Relaxed crystal structures

KLuF4 (P4/mmm), relaxed in r2SCAN:
{"group": "P4/mmm", "cell": {"a": 3.787, "c": 6.175}, "sites": [["K", "1a", 0, 0, 0], ["Lu", "1d", 0.5, 0.5, 0.5], ["F", "4i", 0, 0.5, 0.2985]]}

KScF4 (P2/c), relaxed in r2SCAN:
{"group": "P2/c", "cell": {"a": 5.827, "b": 6.312, "c": 5.476, "beta": 91.73}, "sites": [["K", "2e", 0, 0.1814, 0.25], ["Sc", "2f", 0.5, 0.6574, 0.25], ["F", "4g", 0.2659, 0.1461, 0.6403], ["F", "4g", 0.3209, 0.4113, 0.0595]]}

K2HfF6 (P-62m), relaxed in r2SCAN:
{"group": "P-62m", "cell": {"a": 6.416, "c": 3.435}, "sites": [["Hf", "1a", 0, 0, 0], ["K", "2d", "1/3", "2/3", 0.5], ["F", "3f", 0.6775, 0, 0], ["F", "3g", 0.2174, 0, 0.5]]}

KYbLuF6 (P-6), relaxed in r2SCAN:
{"group": "P-6", "cell": {"a": 6.238, "c": 3.467}, "sites": [["Lu", "1a", 0, 0, 0], ["K", "1d", "1/3", "2/3", 0.5], ["Yb", "1f", "2/3", "1/3", 0.5], ["F", "3j", 0.3956, 0.3525, 0], ["F", "3k", 0.2374, 0.0024, 0.5]]}

KLuHgF6 (P-6), relaxed in r2SCAN:
{"group": "P-6", "cell": {"a": 6.258, "c": 3.452}, "sites": [["Lu", "1a", 0, 0, 0], ["K", "1d", "1/3", "2/3", 0.5], ["Hg", "1f", "2/3", "1/3", 0.5], ["F", "3j", 0.3932, 0.3531, 0], ["F", "3k", 0.2352, 0.0001, 0.5]]}

KHf2O3F3 (P-6), relaxed in r2SCAN:
{"group": "P-6", "cell": {"a": 6.072, "c": 3.189}, "sites": [["Hf", "1a", 0, 0, 0], ["K", "1c", "1/3", "2/3", 0], ["Hf", "1f", "2/3", "1/3", 0.5], ["O", "3j", 0.4023, 0.2842, 0], ["F", "3k", 0.1991, -0.0705, 0.5]]}

KTlF4 (P4/mmm), relaxed in r2SCAN:
{"group": "P4/mmm", "cell": {"a": 3.816, "c": 6.209}, "sites": [["K", "1a", 0, 0, 0], ["Tl", "1d", 0.5, 0.5, 0.5], ["F", "4i", 0, 0.5, 0.2942]]}

KTlHgF6 (P-6), relaxed in r2SCAN:
{"group": "P-6", "cell": {"a": 6.367, "c": 3.411}, "sites": [["Tl", "1a", 0, 0, 0], ["K", "1d", "1/3", "2/3", 0.5], ["Hg", "1f", "2/3", "1/3", 0.5], ["F", "3j", 0.4086, 0.3625, 0], ["F", "3k", 0.2321, -0.0062, 0.5]]}

KLuHgF6 (Imm2), relaxed in r2SCAN:
{"group": "Imm2", "cell": {"a": 3.897, "b": 5.761, "c": 11.653}, "sites": [["Lu", "2a", 0, 0, 0], ["Hg", "2a", 0, 0, 0.3288], ["K", "2a", 0, 0, 0.6658], ["F", "4d", 0, 0.216, 0.1549], ["F", "4d", 0, 0.2872, 0.4914], ["F", "4d", 0, 0.2548, 0.8516]]}

KLuHgF6 (P-6), relaxed in r2SCAN:
{"group": "P-6", "cell": {"a": 6.334, "c": 3.429}, "sites": [["K", "1b", 0, 0, 0.5], ["Lu", "1d", "1/3", "2/3", 0.5], ["Hg", "1e", "2/3", "1/3", 0], ["F", "3j", 0.128, 0.3991, 0], ["F", "3k", 0.4307, 0.3654, 0.5]]}
